Relaxed point defects in Ag2SnTe3 (Imm2)

Each is one defect in a periodic cell, named by the atoms that it adds and removes. Nearby atoms may have rearranged, and its site needn't be the most stable one. Unless it was free, the lattice is the bulk crystal's, which may come from another functional.

One Ag vacancy (Ag15Sn8Te24), relaxed in r2SCAN+rVV10:
47
Lattice="9.1176 0 -6.4142 0 0 -12.8285 0 13.5088 -25.657" pbc="T T T"
Te 4.573 11.188 -36.825
Ag 2.288 11.285 -35.285
Ag 6.838 11.262 -35.26
Te 6.865 9.056 -33.59
Ag 4.577 8.94 -32.055
Te 0 11.21 -30.399
Te 4.544 11.188 -30.411
Ag 6.83 11.285 -28.871
Ag 2.28 11.262 -28.846
Sn 6.872 6.741 -28.708
Te 2.253 9.056 -27.176
Te 6.816 9.056 -27.21
Ag 0 8.829 -25.56
Ag 4.54 8.94 -25.641
Te 0 6.479 -24.06
Te 4.564 6.663 -24.007
Te 0 11.157 -23.988
Sn 2.246 6.741 -22.294
Sn 6.84 6.712 -22.218
Te 2.305 4.447 -20.763
Te 2.301 9.056 -20.796
Te 7.131 4.534 -20.584
Ag 4.683 4.402 -19.378
Ag 0 9.023 -19.286
Ag 0 4.485 -19.233
Te 4.553 6.663 -17.593
Te 0 6.776 -17.589
Te 4.549 2.318 -17.518
Ag 6.972 2.317 -16.144
Ag 2.289 2.42 -15.912
Sn 2.277 6.712 -15.804
Te 2.291 0.026 -14.377
Te 6.856 0.062 -14.409
Te 6.812 4.447 -14.348
Te 1.987 4.534 -14.17
Ag 4.435 4.402 -12.964
Sn 0 0.001 -12.605
Sn 4.576 0.019 -12.625
Te 0 2.47 -11.43
Te 4.569 2.318 -11.103
Ag 2.146 2.317 -9.73
Ag 6.829 2.42 -9.498
Te 6.827 0.026 -7.962
Te 2.261 0.062 -7.995
Sn 0 0.03 -6.21
Sn 4.542 0.019 -6.211
Te 0 2.315 -4.672

One Te vacancy (Ag16Sn8Te23), relaxed in r2SCAN+rVV10:
47
Lattice="9.1176 0 -6.4142 0 0 -12.8285 0 13.5088 -25.657" pbc="T T T"
Te 6.835 13.336 -40.049
Sn 4.489 13.449 -38.348
Te 4.602 11.226 -36.737
Ag 2.204 11.108 -35.409
Ag 6.917 11.266 -35.239
Te 6.785 9.049 -33.586
Te 2.283 13.336 -33.634
Te 6.954 13.479 -33.541
Ag 4.556 9.019 -31.965
Sn 4.629 13.449 -31.933
Te 0 11.184 -30.451
Te 4.516 11.226 -30.323
Ag 6.914 11.108 -28.995
Ag 2.2 11.266 -28.825
Sn 6.819 6.704 -28.691
Te 2.333 9.049 -27.172
Te 6.774 9.006 -27.199
Te 2.163 13.479 -27.127
Ag 0 9.156 -25.764
Ag 4.562 9.019 -25.551
Te 0 11.382 -24.133
Te 4.581 6.687 -24.02
Te 0 6.922 -23.99
Sn 2.299 6.704 -22.276
Sn 6.835 6.735 -22.244
Te 2.133 4.417 -20.765
Te 6.837 4.374 -20.83
Te 2.344 9.006 -20.784
Ag 4.5 4.542 -19.411
Ag 0 9.064 -19.408
Ag 0 4.537 -18.978
Te 4.605 2.317 -17.712
Te 4.537 6.687 -17.606
Te 0 6.896 -17.568
Ag 2.409 2.09 -16.071
Sn 2.283 6.735 -15.83
Ag 6.391 2.155 -15.713
Te 2.281 4.374 -14.416
Te 6.985 4.417 -14.35
Ag 0 5.039 -13.101
Ag 4.617 4.542 -12.997
Sn 0 0.542 -12.274
Te 4.512 2.317 -11.298
Ag 6.709 2.09 -9.657
Ag 2.726 2.155 -9.298
Sn 0 0.024 -6.217
Te 0 2.258 -4.627
